Relaxed structures: R-3m YOF(0001) on R-3m SrCN2(11-20)

8 cells of YOF(0001) on 3 of SrCN2(11-20), with [10-10] along [2-201]; the film is strained by +3.8% and +0.4% in the plane and −1.8% along its normal. The learned potential PET-MAD placed the film on the substrate, for up to three pairs of terminations. DFT then relaxed up to 6 Å on each side of the interface, with the rest of the substrate held and the rest of the film rigid, and the same atoms of each slab alone.

The interface (30 C, 48 F, 60 N, 48 O, 30 Sr and 48 Y atoms), relaxed in r2SCAN+rVV10:
264
Lattice="2.71 6.2362 0 -13.889 6.2362 0 0 0 50.4" pbc="T T F"
N -12.117 5.555 6.791
N -6.584 5.555 6.791
N -1.051 5.555 6.791
C -11.104 6.248 6.762
C -5.571 6.248 6.762
C -0.038 6.248 6.762
N -10.09 6.94 6.77
N -4.557 6.94 6.77
N 0.976 6.94 6.77
Sr -6.918 3.13 6.85
Sr -1.385 3.13 6.85
Sr -9.742 9.366 6.85
Sr -13.878 6.241 8.572
Sr -8.345 6.241 8.572
Sr -2.812 6.241 8.572
N -5.279 2.61 8.684
N 0.255 2.61 8.684
C -4.164 3.121 8.678
N -3.05 3.634 8.661
N -8.101 8.847 8.684
C -12.52 9.357 8.678
C -6.987 9.357 8.678
N -11.406 9.87 8.661
N -5.874 9.87 8.661
N -12.242 5.734 10.63
N -6.709 5.734 10.63
N -1.176 5.734 10.63
C -11.12 6.236 10.62
C -5.587 6.236 10.62
C -0.054 6.236 10.62
N -9.997 6.739 10.619
N -4.464 6.739 10.619
N 1.069 6.739 10.619
Sr -6.942 3.118 10.671
Sr -1.409 3.118 10.671
Sr -9.765 9.355 10.671
Sr 0 0 12.623
N -5.301 2.61 12.623
N 0.232 2.61 12.623
C -4.178 3.118 12.623
C 1.355 3.118 12.623
N -3.055 3.626 12.623
Sr -8.356 6.236 12.623
Sr -2.823 6.236 12.623
N -8.124 8.846 12.623
C -7.001 9.354 12.623
N -11.411 9.863 12.623
N -5.878 9.862 12.623
Sr -6.945 3.118 14.599
Sr -1.412 3.118 14.599
N -12.245 5.728 14.599
N -6.712 5.728 14.599
N -1.179 5.728 14.599
C -11.123 6.236 14.599
C -5.59 6.236 14.599
C -0.056 6.236 14.599
N -10 6.744 14.599
N -4.467 6.744 14.599
N 1.066 6.744 14.599
Sr -9.768 9.354 14.599
Sr 0 0 16.576
N -5.301 2.61 16.576
N 0.232 2.61 16.576
C -4.178 3.118 16.576
C 1.355 3.118 16.576
N -3.055 3.626 16.576
Sr -8.356 6.236 16.576
Sr -2.823 6.236 16.576
N -8.124 8.846 16.576
C -7.001 9.354 16.576
N -11.411 9.863 16.576
N -5.878 9.862 16.576
Sr -6.945 3.118 18.552
Sr -1.412 3.118 18.552
N -12.245 5.728 18.552
N -6.712 5.728 18.552
N -1.179 5.728 18.552
C -11.123 6.236 18.552
C -5.59 6.236 18.552
C -0.056 6.236 18.552
N -10 6.744 18.552
N -4.467 6.744 18.552
N 1.066 6.744 18.552
Sr -9.768 9.354 18.552
C 1.331 3.161 20.443
N -11.454 9.924 20.359
Sr 0.004 0.034 20.453
N 0.226 2.63 20.534
Sr -8.3 6.214 20.536
Sr -2.904 6.208 20.524
N -8.113 8.842 20.524
N -5.318 2.593 20.592
C -4.19 3.09 20.619
N -3.066 3.595 20.634
C -6.986 9.335 20.588
N -5.855 9.822 20.647
N -1.117 5.744 22.27
C -0.066 6.374 22.255
N -10.136 6.617 22.329
N 0.989 6.994 22.266
C -11.267 6.147 22.436
Sr -9.944 9.277 22.412
N -12.398 5.681 22.546
Sr -1.271 3.227 22.59
N -6.662 5.649 22.654
C -5.524 6.128 22.701
N -4.391 6.61 22.727
Sr -4.217 9.247 22.71
N -12.062 9.959 23.668
N -4.878 2.634 24.24
Sr 2.306 6.141 24.205
N -8.34 8.605 24.201
Sr -8.616 6.017 24.29
C 1.115 3.026 24.37
Sr -2.305 6.311 24.423
C -7.26 9.114 24.449
C -3.853 3.234 24.53
N -6.161 9.616 24.75
N -2.797 3.812 24.844
N 0.346 2.326 25.042
F 0.078 5.853 25.325
F -10.316 5.526 26.093
F -3.932 6.056 26.346
F -7.434 6.923 26.296
F 0.005 0.058 26.557
F -6.837 3.483 26.606
F -10.763 8.83 26.583
F -3.617 1.753 26.704
Y -6.333 9.455 27.307
Y 0.955 2.24 27.391
Y -2.659 3.842 27.371
Y -6.051 5.523 27.514
Y 0.497 6.324 27.471
Y -9.514 7.101 27.525
Y -3.018 7.914 27.508
Y -9.937 10.868 27.53
O -1.256 2.144 27.924
O -1.688 5.816 27.916
O -8.495 9.184 27.93
O -4.743 3.755 28.033
O 1.641 4.364 27.957
O -8.304 5.211 28.034
O -5.24 7.621 28.003
O -11.711 6.689 28.052
O 0.9 2.329 29.721
O -2.571 3.888 29.722
O -6.055 5.523 29.713
O 0.503 6.298 29.703
O -9.498 7.115 29.716
O -2.944 7.825 29.658
O -6.403 9.417 29.748
O -9.952 10.886 29.682
Y -1.294 2.104 30.22
Y 1.738 4.398 30.216
Y -8.252 5.216 30.243
Y -1.691 5.947 30.186
Y -5.179 7.605 30.241
Y -8.567 9.139 30.233
Y -4.735 3.683 30.257
Y -11.728 6.79 30.258
F -0.004 0.267 31.246
F -0.387 4.196 31.236
F -10.447 4.999 31.234
F -3.852 5.761 31.233
F -3.502 1.852 31.255
F -6.917 3.414 31.25
F -7.327 7.325 31.261
F -10.813 8.868 31.263
F -1.266 2.14 32.609
F -4.739 3.699 32.609
F 1.825 4.478 32.609
F -8.211 5.258 32.609
F -1.647 6.037 32.609
F -11.683 6.817 32.609
F -5.12 7.596 32.609
F -8.592 9.155 32.609
Y 0.018 0.321 33.623
Y -3.454 1.88 33.623
Y -6.926 3.439 33.623
Y -0.363 4.218 33.623
Y -10.399 4.998 33.623
Y -3.835 5.777 33.623
Y -7.308 7.336 33.623
Y -10.78 8.895 33.623
O 0.911 2.391 34.151
O -2.561 3.95 34.151
O -6.033 5.509 34.151
O 0.53 6.288 34.151
O -9.505 7.068 34.151
O -2.942 7.847 34.151
O -6.414 9.406 34.151
O -9.887 10.965 34.151
O 0.021 0.325 35.87
O -3.451 1.883 35.87
O -6.923 3.443 35.87
O -0.36 4.222 35.87
O -10.395 5.002 35.87
O -3.832 5.781 35.87
O -7.304 7.34 35.87
O -10.777 8.899 35.87
Y 0.916 2.394 36.399
Y -2.556 3.953 36.399
Y -6.029 5.512 36.399
Y 0.535 6.292 36.399
Y -9.501 7.072 36.399
Y -2.937 7.851 36.399
Y -6.41 9.41 36.399
Y -9.882 10.969 36.399
F -1.273 2.135 37.413
F -4.746 3.694 37.413
F 1.818 4.474 37.413
F -8.218 5.253 37.413
F -1.654 6.033 37.413
F -11.69 6.812 37.413
F -5.127 7.592 37.413
F -8.599 9.151 37.413
F 0.921 2.399 38.773
F -2.551 3.959 38.773
F -6.023 5.518 38.773
F 0.54 6.297 38.773
F -9.495 7.077 38.773
F -2.932 7.856 38.773
F -6.404 9.415 38.773
F -9.877 10.974 38.773
Y -1.254 2.155 39.8
Y -4.727 3.714 39.8
Y 1.837 4.493 39.8
Y -8.199 5.273 39.8
Y -1.636 6.052 39.8
Y -11.671 6.832 39.8
Y -5.108 7.611 39.8
Y -8.58 9.17 39.8
O 0.019 0.325 40.336
O -3.453 1.884 40.336
O -6.926 3.443 40.336
O -0.362 4.223 40.336
O -10.398 5.002 40.336
O -3.834 5.782 40.336
O -7.307 7.341 40.336
O -10.779 8.9 40.336
O -1.239 2.17 42.017
O -4.711 3.729 42.017
O 1.853 4.508 42.017
O -8.183 5.288 42.017
O -1.62 6.067 42.017
O -11.655 6.847 42.017
O -5.092 7.626 42.017
O -8.564 9.185 42.017
Y 0.03 0.332 42.561
Y -3.442 1.891 42.561
Y -6.914 3.45 42.561
Y -0.351 4.23 42.561
Y -10.386 5.01 42.561
Y -3.823 5.789 42.561
Y -7.295 7.348 42.561
Y -10.768 8.907 42.561
F 0.96 2.452 43.58
F -2.512 4.011 43.58
F -5.984 5.57 43.58
F 0.579 6.35 43.58
F -9.457 7.129 43.58
F -2.893 7.909 43.58
F -6.366 9.468 43.58
F -9.838 11.027 43.58

The strained slab of R-3m YOF(0001) alone (48 F, 48 O and 48 Y atoms), relaxed in r2SCAN+rVV10:
144
Lattice="2.71 6.2362 0 -13.889 6.2362 0 0 0 30.24" pbc="T T F"
F -0.053 0.233 6.565
F -3.525 1.793 6.566
F -6.998 3.352 6.566
F -0.435 4.131 6.567
F -10.47 4.911 6.567
F -3.906 5.692 6.566
F -7.378 7.248 6.566
F -10.85 8.811 6.566
Y 0.878 2.351 7.588
Y -2.594 3.91 7.588
Y -6.067 5.469 7.588
Y 0.497 6.249 7.588
Y -9.539 7.028 7.588
Y -2.975 7.807 7.588
Y -6.447 9.367 7.588
Y -9.921 10.925 7.588
O -1.326 2.072 8.127
O -4.798 3.632 8.126
O 1.765 4.411 8.126
O -8.27 5.191 8.127
O -1.706 5.97 8.126
O -11.742 6.75 8.126
O -5.179 7.529 8.127
O -8.651 9.088 8.126
O 0.888 2.359 9.808
O -2.584 3.918 9.808
O -6.056 5.477 9.808
O 0.507 6.257 9.808
O -9.529 7.036 9.808
O -2.965 7.816 9.808
O -6.437 9.375 9.808
O -9.909 10.934 9.807
Y -1.311 2.088 10.345
Y -4.783 3.647 10.345
Y 1.78 4.426 10.345
Y -8.256 5.206 10.345
Y -1.692 5.986 10.345
Y -11.728 6.765 10.344
Y -5.164 7.545 10.345
Y -8.637 9.104 10.345
F -0.015 0.283 11.361
F -3.488 1.842 11.361
F -6.96 3.401 11.361
F -0.397 4.181 11.361
F -10.433 4.96 11.361
F -3.869 5.74 11.361
F -7.341 7.298 11.361
F -10.813 8.858 11.361
F -1.275 2.127 12.731
F -4.747 3.686 12.731
F 1.817 4.465 12.731
F -8.219 5.245 12.731
F -1.656 6.024 12.731
F -11.691 6.804 12.731
F -5.128 7.583 12.731
F -8.6 9.143 12.731
Y 0.01 0.308 13.745
Y -3.462 1.867 13.745
Y -6.935 3.426 13.745
Y -0.371 4.205 13.745
Y -10.407 4.985 13.745
Y -3.844 5.764 13.745
Y -7.316 7.324 13.745
Y -10.788 8.883 13.745
O 0.903 2.378 14.273
O -2.569 3.937 14.273
O -6.041 5.496 14.273
O 0.522 6.275 14.273
O -9.514 7.055 14.273
O -2.95 7.834 14.273
O -6.423 9.393 14.273
O -9.895 10.952 14.273
O 0.013 0.312 15.992
O -3.459 1.871 15.992
O -6.931 3.43 15.992
O -0.368 4.209 15.992
O -10.404 4.989 15.992
O -3.84 5.768 15.992
O -7.312 7.327 15.992
O -10.785 8.886 15.992
Y 0.908 2.381 16.52
Y -2.565 3.94 16.52
Y -6.037 5.5 16.52
Y 0.527 6.279 16.52
Y -9.509 7.059 16.52
Y -2.946 7.838 16.52
Y -6.418 9.397 16.52
Y -9.89 10.956 16.52
F -1.282 2.122 17.535
F -4.754 3.681 17.535
F 1.81 4.461 17.535
F -8.226 5.24 17.535
F -1.663 6.02 17.535
F -11.698 6.799 17.535
F -5.135 7.579 17.535
F -8.607 9.138 17.535
F 0.913 2.387 18.895
F -2.559 3.946 18.895
F -6.031 5.505 18.895
F 0.532 6.284 18.895
F -9.504 7.064 18.895
F -2.94 7.843 18.895
F -6.412 9.402 18.895
F -9.885 10.961 18.895
Y -1.263 2.142 19.922
Y -4.735 3.701 19.922
Y 1.829 4.48 19.922
Y -8.207 5.26 19.922
Y -1.644 6.039 19.922
Y -11.679 6.819 19.922
Y -5.116 7.598 19.922
Y -8.588 9.158 19.922
O 0.011 0.312 20.458
O -3.462 1.871 20.458
O -6.934 3.43 20.458
O -0.37 4.21 20.458
O -10.406 4.989 20.458
O -3.843 5.769 20.458
O -7.315 7.328 20.458
O -10.787 8.887 20.458
O -1.247 2.157 22.138
O -4.719 3.716 22.138
O 1.844 4.495 22.138
O -8.191 5.275 22.138
O -1.628 6.054 22.138
O -11.664 6.834 22.138
O -5.1 7.613 22.138
O -8.572 9.172 22.138
Y 0.022 0.319 22.683
Y -3.45 1.879 22.683
Y -6.923 3.438 22.683
Y -0.359 4.217 22.683
Y -10.395 4.997 22.683
Y -3.831 5.776 22.683
Y -7.304 7.335 22.683
Y -10.776 8.894 22.683
F 0.952 2.439 23.701
F -2.52 3.998 23.701
F -5.993 5.557 23.701
F 0.571 6.337 23.701
F -9.465 7.116 23.701
F -2.901 7.896 23.701
F -6.374 9.455 23.701
F -9.846 11.014 23.701
